Relaxed structures from a DFT study of MoO2(acac)2 adsorbed on Mo(110) precovered with 24.0 B per nm²

They can include metastable forms and reference structures, such as a clean host or a free molecule. Learned potentials proposed many of the starting structures, and made any amorphous part.

A slab (B42C10H14Mo101O6, net moment 0.6 μB), relaxed in rev-vdW-DF2 with the first 50 atoms held:
173
Lattice="13.6343 0 0 -4.5448 12.8545 0 0 0 30" pbc="T T F"
Mo 0 0 6
Mo 2.727 0 6
Mo 5.454 0 6
Mo 8.181 0 6
Mo 10.907 0 6
Mo -0.909 2.571 6
Mo 1.818 2.571 6
Mo 4.545 2.571 6
Mo 7.272 2.571 6
Mo 9.998 2.571 6
Mo -1.818 5.142 6
Mo 0.909 5.142 6
Mo 3.636 5.142 6
Mo 6.363 5.142 6
Mo 9.089 5.142 6
Mo -2.727 7.713 6
Mo 0 7.713 6
Mo 2.727 7.713 6
Mo 5.454 7.713 6
Mo 8.181 7.713 6
Mo -3.636 10.284 6
Mo -0.909 10.284 6
Mo 1.818 10.284 6
Mo 4.545 10.284 6
Mo 7.272 10.284 6
Mo 0.909 1.286 8.226
Mo 3.636 1.286 8.226
Mo 6.363 1.286 8.226
Mo 9.089 1.286 8.226
Mo 11.816 1.286 8.226
Mo 0 3.856 8.226
Mo 2.727 3.856 8.226
Mo 5.454 3.856 8.226
Mo 8.181 3.856 8.226
Mo 10.907 3.856 8.226
Mo -0.909 6.427 8.226
Mo 1.818 6.427 8.226
Mo 4.545 6.427 8.226
Mo 7.272 6.427 8.226
Mo 9.999 6.427 8.226
Mo -1.818 8.998 8.226
Mo 0.909 8.998 8.226
Mo 3.636 8.998 8.226
Mo 6.363 8.998 8.226
Mo 9.089 8.998 8.226
Mo -2.727 11.569 8.226
Mo 0 11.569 8.226
Mo 2.727 11.569 8.226
Mo 5.454 11.569 8.226
Mo 8.181 11.569 8.226
Mo 8.239 0.029 10.287
Mo 9.045 5.103 10.331
Mo 2.768 0.1 10.369
Mo 7.205 2.547 10.408
Mo 12.698 2.54 10.421
Mo 10.027 2.558 10.384
Mo 6.372 5.143 10.436
Mo 11.804 5.123 10.376
Mo -2.698 7.793 10.39
Mo 1.774 10.193 10.414
Mo 5.424 0.007 10.489
Mo 1.797 2.599 10.502
Mo 4.542 2.582 10.498
Mo 0.874 5.142 10.489
Mo 3.642 5.13 10.465
Mo -0.028 7.675 10.513
Mo 2.714 7.678 10.52
Mo 5.475 7.735 10.494
Mo 8.151 7.766 10.459
Mo 4.612 10.203 10.505
Mo -3.612 10.328 10.508
Mo -0.869 10.311 10.497
Mo 6.392 12.791 10.487
Mo -4.525 12.852 10.532
Mo 7.308 10.28 10.593
Mo 2.88 11.593 12.204
Mo 9.965 6.453 12.298
Mo 9.091 1.29 12.504
Mo 8.155 3.677 12.537
Mo -2.356 11.93 12.513
Mo 11.783 1.261 12.638
Mo -0.263 3.792 12.608
Mo 4.606 6.467 12.61
Mo 10.675 3.95 12.677
Mo 7.334 6.269 12.688
Mo 6.513 1.129 12.795
Mo 0.93 1.369 12.792
Mo 2.618 3.882 12.754
Mo 5.406 3.868 12.753
Mo -1.075 6.344 12.764
Mo 1.871 6.316 12.787
Mo 0.794 8.757 12.812
Mo -1.937 9.23 12.825
Mo 3.787 1.386 12.863
Mo 6.38 8.931 12.92
Mo 9.063 8.912 12.918
Mo 8.416 11.545 12.938
Mo 3.455 9.034 12.978
Mo 0.256 11.386 13.022
Mo 5.527 11.476 13.002
B 1.976 10.434 13.922
B 8.985 5.233 14.037
B -3.362 10.66 14.045
B 3.779 12.671 14.024
B 10.932 7.469 14.095
B 10.273 2.189 14.177
B 6.893 2.878 14.219
B 3.549 10.968 14.279
B 2.114 12.132 14.329
B 10.053 0.522 14.382
B 11.722 2.994 14.416
B 7.284 4.514 14.38
B 0.193 5.097 14.402
B 4.18 5.059 14.422
B 5.916 5.493 14.428
B 10.633 5.768 14.408
B 9.26 6.956 14.447
B 7.797 7.846 14.405
B -0.978 7.931 14.379
B 4.784 8.003 14.385
B -1.589 10.852 14.413
B -3.644 12.385 14.356
B 6.968 12.541 14.368
B 5.197 0.344 14.483
B 13.054 0.38 14.482
B 2.282 0.641 14.527
B -0.465 2.098 14.477
B 5.368 2.16 14.521
B 2.434 2.367 14.504
B 0.969 3.196 14.463
B 3.992 3.215 14.519
B -1.634 4.729 14.454
B 0.373 6.831 14.484
B 3.397 6.964 14.532
B 6.241 7.212 14.493
B -0.932 12.536 14.523
B -0.479 9.608 14.64
B 1.89 7.685 14.688
B 4.912 9.835 14.706
B -0.503 3.671 15.111
B 0.465 8.372 15.222
B 4.859 6.49 15.435
O 5.226 9.911 16.032
H 7.43 5.235 16.624
H 9.777 10.66 16.837
H 2.316 5.899 17.108
C 4.967 6.442 17.133
H 4.801 5.374 17.341
H -4.333 12.277 17.332
C 6.351 6.848 17.502
C 7.387 5.782 17.587
O 7.228 10.774 17.639
C 3.868 7.249 17.705
O 6.659 8.035 17.709
C 9.519 11.27 17.721
H 8.368 6.213 17.815
C 2.557 6.576 17.943
Mo 5.407 9.943 17.906
O 3.98 8.468 18.003
H 1.76 7.317 18.071
H 7.101 5.034 18.344
C 8.301 10.695 18.361
O 4.43 11.212 18.416
H -3.256 11.302 18.4
H 2.632 5.954 18.853
C 8.354 10.113 19.633
O 6.066 9.483 19.828
H 9.315 10.112 20.142
C 7.256 9.56 20.307
H 7.195 7.925 21.673
C 7.418 9.003 21.692
H 8.428 9.155 22.087
H 6.683 9.47 22.362

A slab (B42C10H14Mo101O6, net moment 0.8 μB), relaxed in rev-vdW-DF2 with the first 50 atoms held:
173
Lattice="13.6343 0 0 -4.5448 12.8545 0 0 0 30" pbc="T T F"
Mo 0 0 6
Mo 2.727 0 6
Mo 5.454 0 6
Mo 8.181 0 6
Mo 10.907 0 6
Mo -0.909 2.571 6
Mo 1.818 2.571 6
Mo 4.545 2.571 6
Mo 7.272 2.571 6
Mo 9.998 2.571 6
Mo -1.818 5.142 6
Mo 0.909 5.142 6
Mo 3.636 5.142 6
Mo 6.363 5.142 6
Mo 9.089 5.142 6
Mo -2.727 7.713 6
Mo 0 7.713 6
Mo 2.727 7.713 6
Mo 5.454 7.713 6
Mo 8.181 7.713 6
Mo -3.636 10.284 6
Mo -0.909 10.284 6
Mo 1.818 10.284 6
Mo 4.545 10.284 6
Mo 7.272 10.284 6
Mo 0.909 1.286 8.226
Mo 3.636 1.286 8.226
Mo 6.363 1.286 8.226
Mo 9.089 1.286 8.226
Mo 11.816 1.286 8.226
Mo 0 3.856 8.226
Mo 2.727 3.856 8.226
Mo 5.454 3.856 8.226
Mo 8.181 3.856 8.226
Mo 10.907 3.856 8.226
Mo -0.909 6.427 8.226
Mo 1.818 6.427 8.226
Mo 4.545 6.427 8.226
Mo 7.272 6.427 8.226
Mo 9.999 6.427 8.226
Mo -1.818 8.998 8.226
Mo 0.909 8.998 8.226
Mo 3.636 8.998 8.226
Mo 6.363 8.998 8.226
Mo 9.089 8.998 8.226
Mo -2.727 11.569 8.226
Mo 0 11.569 8.226
Mo 2.727 11.569 8.226
Mo 5.454 11.569 8.226
Mo 8.181 11.569 8.226
Mo 8.234 0.017 10.3
Mo 9.041 5.097 10.326
Mo 2.767 0.102 10.369
Mo 7.209 2.544 10.411
Mo 12.698 2.535 10.403
Mo 10.024 2.554 10.382
Mo 6.362 5.148 10.449
Mo 11.796 5.124 10.364
Mo -2.704 7.793 10.384
Mo 1.771 10.211 10.419
Mo 0.026 0.001 10.537
Mo 1.81 2.602 10.504
Mo 4.542 2.581 10.503
Mo 0.884 5.14 10.475
Mo 3.646 5.136 10.492
Mo -0.038 7.675 10.483
Mo 2.73 7.683 10.497
Mo 5.472 7.734 10.529
Mo 8.141 7.766 10.463
Mo 4.622 10.21 10.49
Mo -3.62 10.33 10.515
Mo -0.881 10.322 10.486
Mo 6.393 12.795 10.49
Mo 0.882 12.852 10.496
Mo 7.311 10.285 10.599
Mo 2.907 11.577 12.24
Mo 9.965 6.436 12.285
Mo 9.1 1.301 12.517
Mo 8.177 3.683 12.533
Mo -0.245 3.788 12.54
Mo -2.342 11.933 12.525
Mo 11.8 1.288 12.635
Mo 5.434 3.833 12.746
Mo 10.704 3.94 12.683
Mo 7.35 6.256 12.692
Mo 4.598 6.47 12.71
Mo 0.783 8.783 12.718
Mo 6.528 1.105 12.793
Mo 0.936 1.389 12.796
Mo 2.633 3.924 12.802
Mo -1.064 6.321 12.75
Mo 1.847 6.371 12.769
Mo -1.924 9.233 12.798
Mo 3.797 1.383 12.867
Mo 9.085 8.909 12.913
Mo 3.436 8.985 12.86
Mo 6.402 8.918 12.963
Mo 0.276 11.372 13.044
Mo 5.543 11.491 13.005
Mo 8.431 11.56 12.957
B 2 10.387 13.94
B 9.007 5.217 14.047
B -3.345 10.659 14.047
B 3.79 12.667 14.049
B 10.935 7.462 14.071
B 10.297 2.203 14.201
B 6.922 2.851 14.221
B 10.044 0.534 14.401
B 0.931 3.265 14.428
B 7.32 4.486 14.407
B -1.569 4.715 14.423
B 4.253 4.908 14.435
B 0.22 5.047 14.37
B 10.668 5.754 14.377
B 9.274 6.943 14.439
B 7.808 7.824 14.404
B -0.998 7.915 14.354
B 4.896 9.84 14.418
B -1.565 10.826 14.42
B 3.59 10.923 14.369
B 2.139 12.091 14.361
B -3.637 12.396 14.366
B 6.977 12.588 14.356
B 5.214 0.316 14.495
B 13.072 0.428 14.472
B 2.283 0.641 14.529
B 5.397 2.116 14.528
B -0.445 2.159 14.488
B 2.404 2.371 14.485
B 11.747 3.022 14.46
B 4.014 3.148 14.517
B 5.95 5.465 14.485
B 0.363 6.813 14.471
B 6.233 7.194 14.495
B 4.817 8.151 14.517
B -0.931 12.527 14.525
B 3.332 7.226 14.559
B -0.46 9.564 14.573
B 1.79 7.755 14.662
B 4.757 6.488 15.107
B -0.493 3.721 15.484
B 0.302 8.246 15.497
H -2.255 9.531 16.525
O -0.425 3.83 16.855
H 8.576 4.266 16.87
H 10.184 8.284 17.061
C -1.402 7.681 17.236
C 0.013 8.115 17.186
O -1.715 6.47 17.256
C -2.466 8.728 17.252
H 2.6 8.63 17.403
H 0.157 9.149 17.537
H 3.132 6.97 17.84
C 1.012 7.229 17.807
H 8.737 2.848 17.906
C 8.621 3.94 17.926
C 2.391 7.757 18.034
O 10.945 4.055 18.222
O 0.775 6.048 18.19
H -2.461 9.205 18.249
H 7.68 4.219 18.413
Mo -0.81 4.76 18.449
C 9.81 4.578 18.563
H 2.481 8.049 19.095
C 9.675 5.662 19.438
O -0.121 3.796 19.641
H 8.666 5.991 19.678
O -1.648 6.065 19.843
C 10.743 6.314 20.068
H -2.584 8.286 20.841
C 10.487 7.376 21.097
H 9.422 7.617 21.189
H 10.865 7.031 22.071

A slab (B42C10H14Mo101O6, net moment 0.3 μB), relaxed in rev-vdW-DF2 with the first 50 atoms held:
173
Lattice="13.6343 0 0 -4.5448 12.8545 0 0 0 30" pbc="T T F"
Mo 0 0 6
Mo 2.727 0 6
Mo 5.454 0 6
Mo 8.181 0 6
Mo 10.907 0 6
Mo -0.909 2.571 6
Mo 1.818 2.571 6
Mo 4.545 2.571 6
Mo 7.272 2.571 6
Mo 9.998 2.571 6
Mo -1.818 5.142 6
Mo 0.909 5.142 6
Mo 3.636 5.142 6
Mo 6.363 5.142 6
Mo 9.089 5.142 6
Mo -2.727 7.713 6
Mo 0 7.713 6
Mo 2.727 7.713 6
Mo 5.454 7.713 6
Mo 8.181 7.713 6
Mo -3.636 10.284 6
Mo -0.909 10.284 6
Mo 1.818 10.284 6
Mo 4.545 10.284 6
Mo 7.272 10.284 6
Mo 0.909 1.286 8.226
Mo 3.636 1.286 8.226
Mo 6.363 1.286 8.226
Mo 9.089 1.286 8.226
Mo 11.816 1.286 8.226
Mo 0 3.856 8.226
Mo 2.727 3.856 8.226
Mo 5.454 3.856 8.226
Mo 8.181 3.856 8.226
Mo 10.907 3.856 8.226
Mo -0.909 6.427 8.226
Mo 1.818 6.427 8.226
Mo 4.545 6.427 8.226
Mo 7.272 6.427 8.226
Mo 9.999 6.427 8.226
Mo -1.818 8.998 8.226
Mo 0.909 8.998 8.226
Mo 3.636 8.998 8.226
Mo 6.363 8.998 8.226
Mo 9.089 8.998 8.226
Mo -2.727 11.569 8.226
Mo 0 11.569 8.226
Mo 2.727 11.569 8.226
Mo 5.454 11.569 8.226
Mo 8.181 11.569 8.226
Mo 8.236 0.031 10.289
Mo 9.039 5.107 10.338
Mo 2.771 0.096 10.365
Mo 12.694 2.536 10.416
Mo 7.2 2.555 10.419
Mo 10.016 2.566 10.389
Mo 11.805 5.119 10.38
Mo -2.695 7.786 10.386
Mo 1.772 10.204 10.415
Mo 0.02 -0.001 10.521
Mo 1.793 2.598 10.503
Mo 4.548 2.582 10.501
Mo 0.877 5.139 10.496
Mo 3.637 5.143 10.484
Mo 6.363 5.142 10.455
Mo -0.025 7.668 10.514
Mo 2.711 7.682 10.51
Mo 5.47 7.732 10.508
Mo 8.141 7.76 10.454
Mo 4.617 10.21 10.481
Mo -3.606 10.322 10.495
Mo -0.864 10.299 10.494
Mo 6.39 12.801 10.48
Mo 0.888 12.851 10.48
Mo 7.311 10.285 10.57
Mo 2.911 11.597 12.215
Mo 9.97 6.455 12.296
Mo 9.083 1.313 12.5
Mo -2.358 11.896 12.5
Mo 11.781 1.271 12.635
Mo 8.122 3.693 12.57
Mo -0.274 3.773 12.609
Mo 2.634 3.809 12.712
Mo 10.66 3.951 12.687
Mo 7.329 6.281 12.72
Mo 4.611 6.483 12.683
Mo 6.492 1.143 12.781
Mo 0.918 1.342 12.809
Mo 3.775 1.31 12.825
Mo 5.345 3.886 12.765
Mo -1.052 6.326 12.776
Mo 1.908 6.3 12.813
Mo 0.795 8.725 12.816
Mo 3.483 8.982 12.808
Mo -1.921 9.208 12.823
Mo 9.094 8.937 12.867
Mo 6.428 8.972 12.931
Mo 8.41 11.553 12.913
Mo 0.288 11.347 13.028
Mo 5.536 11.508 12.983
B 2.031 10.387 13.891
B 8.995 5.244 14.04
B -3.374 10.635 14.038
B 3.782 12.685 14.03
B 10.959 7.454 14.087
B 10.265 2.199 14.178
B 6.831 2.905 14.226
B 3.592 10.951 14.348
B 2.139 12.091 14.336
B 10.022 0.534 14.391
B 2.377 2.279 14.424
B 11.725 2.994 14.414
B 7.229 4.562 14.386
B 0.223 5.078 14.396
B 10.643 5.764 14.409
B 9.288 6.961 14.449
B -0.962 7.915 14.386
B 7.87 7.908 14.393
B 4.903 9.886 14.392
B -1.591 10.828 14.398
B -3.664 12.341 14.36
B 6.952 12.566 14.359
B 5.204 0.294 14.463
B 13.047 0.373 14.472
B 2.267 0.569 14.505
B -0.469 2.092 14.481
B 5.355 2.109 14.506
B 0.97 3.196 14.452
B -1.623 4.726 14.456
B 5.956 5.654 14.522
B 0.4 6.829 14.489
B 6.308 7.338 14.513
B 4.854 8.228 14.519
B -0.93 12.49 14.495
B 3.472 7.134 14.626
B -0.488 9.587 14.638
B 3.928 3.062 14.654
B 4.215 5.446 14.718
B 1.905 7.708 14.747
B -0.497 3.663 15.116
B 0.466 8.369 15.24
O 3.819 4.298 15.503
B 4.99 6.797 15.566
H 8.4 3.828 16.812
H 7.054 8.394 16.809
H 5.542 9.292 16.84
O 4.968 6.674 17.073
H 3.106 0.332 17.215
H 8.44 2.091 17.26
C 8.048 3.079 17.535
O 5.984 4.254 17.482
Mo 3.93 4.76 17.549
C 6.22 8.689 17.473
C 6.548 3.097 17.596
O 2.473 5.613 17.633
H 6.396 0.974 17.84
C 5.832 1.906 17.802
C 4.444 1.817 17.936
O 3.66 2.861 17.9
C 5.524 7.486 17.984
C 3.738 0.511 18.101
H -0.101 12.533 18.201
H 6.606 9.301 18.294
H 8.454 3.354 18.524
H 3.074 0.546 18.978
C 5.45 7.221 19.34
O 4.402 5.059 19.563
H 5.909 7.987 19.962
C 4.936 6.106 20.055
C 5.024 6.122 21.556
H 5.317 5.126 21.914
H 5.721 6.879 21.932
H 4.023 6.331 21.966

A slab (B42C10H14Mo101O6, net moment 0.4 μB), relaxed in rev-vdW-DF2 with the first 50 atoms held:
173
Lattice="13.6343 0 0 -4.5448 12.8545 0 0 0 30" pbc="T T F"
Mo 0 0 6
Mo 2.727 0 6
Mo 5.454 0 6
Mo 8.181 0 6
Mo 10.907 0 6
Mo -0.909 2.571 6
Mo 1.818 2.571 6
Mo 4.545 2.571 6
Mo 7.272 2.571 6
Mo 9.998 2.571 6
Mo -1.818 5.142 6
Mo 0.909 5.142 6
Mo 3.636 5.142 6
Mo 6.363 5.142 6
Mo 9.089 5.142 6
Mo -2.727 7.713 6
Mo 0 7.713 6
Mo 2.727 7.713 6
Mo 5.454 7.713 6
Mo 8.181 7.713 6
Mo -3.636 10.284 6
Mo -0.909 10.284 6
Mo 1.818 10.284 6
Mo 4.545 10.284 6
Mo 7.272 10.284 6
Mo 0.909 1.286 8.226
Mo 3.636 1.286 8.226
Mo 6.363 1.286 8.226
Mo 9.089 1.286 8.226
Mo 11.816 1.286 8.226
Mo 0 3.856 8.226
Mo 2.727 3.856 8.226
Mo 5.454 3.856 8.226
Mo 8.181 3.856 8.226
Mo 10.907 3.856 8.226
Mo -0.909 6.427 8.226
Mo 1.818 6.427 8.226
Mo 4.545 6.427 8.226
Mo 7.272 6.427 8.226
Mo 9.999 6.427 8.226
Mo -1.818 8.998 8.226
Mo 0.909 8.998 8.226
Mo 3.636 8.998 8.226
Mo 6.363 8.998 8.226
Mo 9.089 8.998 8.226
Mo -2.727 11.569 8.226
Mo 0 11.569 8.226
Mo 2.727 11.569 8.226
Mo 5.454 11.569 8.226
Mo 8.181 11.569 8.226
Mo 8.233 0.021 10.276
Mo 9.046 5.1 10.33
Mo 2.773 0.098 10.362
Mo 7.205 2.549 10.403
Mo 12.689 2.527 10.416
Mo 10.034 2.555 10.379
Mo 11.803 5.118 10.373
Mo 6.367 5.15 10.448
Mo -2.7 7.792 10.389
Mo 1.767 10.202 10.42
Mo 0.018 0.002 10.528
Mo 1.812 2.607 10.496
Mo 4.548 2.582 10.499
Mo 0.875 5.14 10.484
Mo 3.645 5.141 10.487
Mo -0.036 7.672 10.505
Mo 2.715 7.686 10.515
Mo 5.47 7.734 10.522
Mo 8.143 7.763 10.464
Mo 4.622 10.208 10.497
Mo -3.615 10.329 10.512
Mo -0.878 10.309 10.503
Mo 6.394 12.787 10.496
Mo 0.878 12.851 10.488
Mo 7.305 10.284 10.599
Mo 2.919 11.594 12.212
Mo 9.973 6.444 12.293
Mo 9.109 1.285 12.468
Mo 8.169 3.672 12.531
Mo -2.36 11.946 12.521
Mo -0.268 3.749 12.586
Mo 11.808 1.209 12.748
Mo 0.998 1.429 12.709
Mo 10.691 3.937 12.679
Mo 7.354 6.261 12.688
Mo 4.619 6.476 12.704
Mo 6.521 1.12 12.774
Mo 5.434 3.844 12.751
Mo 2.652 3.928 12.782
Mo -1.064 6.306 12.767
Mo 1.847 6.341 12.775
Mo 0.754 8.751 12.808
Mo -1.96 9.22 12.832
Mo 3.805 1.395 12.858
Mo 9.057 8.929 12.913
Mo 3.448 8.991 12.853
Mo 8.415 11.593 12.909
Mo 6.4 8.919 12.95
Mo 0.272 11.379 13.02
Mo 5.528 11.458 13.059
B 2.003 10.4 13.885
B 9 5.208 14.043
B -3.381 10.655 14.04
B 3.766 12.674 14.027
B 10.933 7.443 14.094
B 10.284 2.171 14.206
B 6.919 2.848 14.217
B 3.576 10.92 14.344
B 2.126 12.097 14.33
B -3.631 12.385 14.328
B 9.94 0.537 14.359
B -0.407 2.159 14.411
B 11.753 2.979 14.401
B 7.324 4.483 14.405
B -1.593 4.692 14.447
B 4.252 4.929 14.446
B 0.186 5.031 14.433
B 10.657 5.734 14.386
B 9.265 6.931 14.439
B 7.811 7.83 14.407
B -1.006 7.904 14.379
B -1.607 10.848 14.406
B 5.207 0.318 14.479
B 2.276 0.657 14.504
B 5.396 2.12 14.527
B 2.408 2.387 14.483
B 4.016 3.16 14.519
B 0.949 3.297 14.453
B 5.961 5.467 14.48
B 0.358 6.806 14.499
B 3.354 7.166 14.54
B 6.242 7.2 14.499
B 4.816 8.145 14.538
B 4.883 9.827 14.452
B -0.94 12.534 14.496
B 13.145 0.443 14.64
B -0.528 9.594 14.648
B 6.876 12.531 14.586
B 1.835 7.729 14.693
B 4.786 6.488 15.122
B 0.406 8.364 15.232
B -0.533 3.638 15.428
O 7.685 12.757 15.748
H 3.092 12.759 17.04
C -0.612 3.533 17.116
H 2.075 3.796 17.128
H 9.693 4.151 17.053
H 11.05 5.33 17.163
C 11.595 3.24 17.402
H 3.488 11.072 17.355
O 11.155 2.08 17.488
H -0.33 4.542 17.459
C 0.389 2.532 17.555
C 10.644 4.388 17.552
O 5.716 12.309 17.562
O 0.102 1.312 17.729
H 2.488 2.135 17.663
Mo 12.196 0.023 17.776
C 1.793 2.973 17.799
C 3.397 12.057 17.836
O 8.453 11.479 18.235
C 4.722 12.491 18.37
H 10.436 4.513 18.629
H 2.62 12.036 18.608
H 1.878 3.341 18.838
C 9.374 0.211 19.644
O 11.719 0.672 19.683
H 8.458 0.295 20.226
C 10.555 0.678 20.234
C 10.528 1.249 21.623
H 10.864 2.297 21.59
H 9.531 1.202 22.074
H 11.245 0.704 22.253
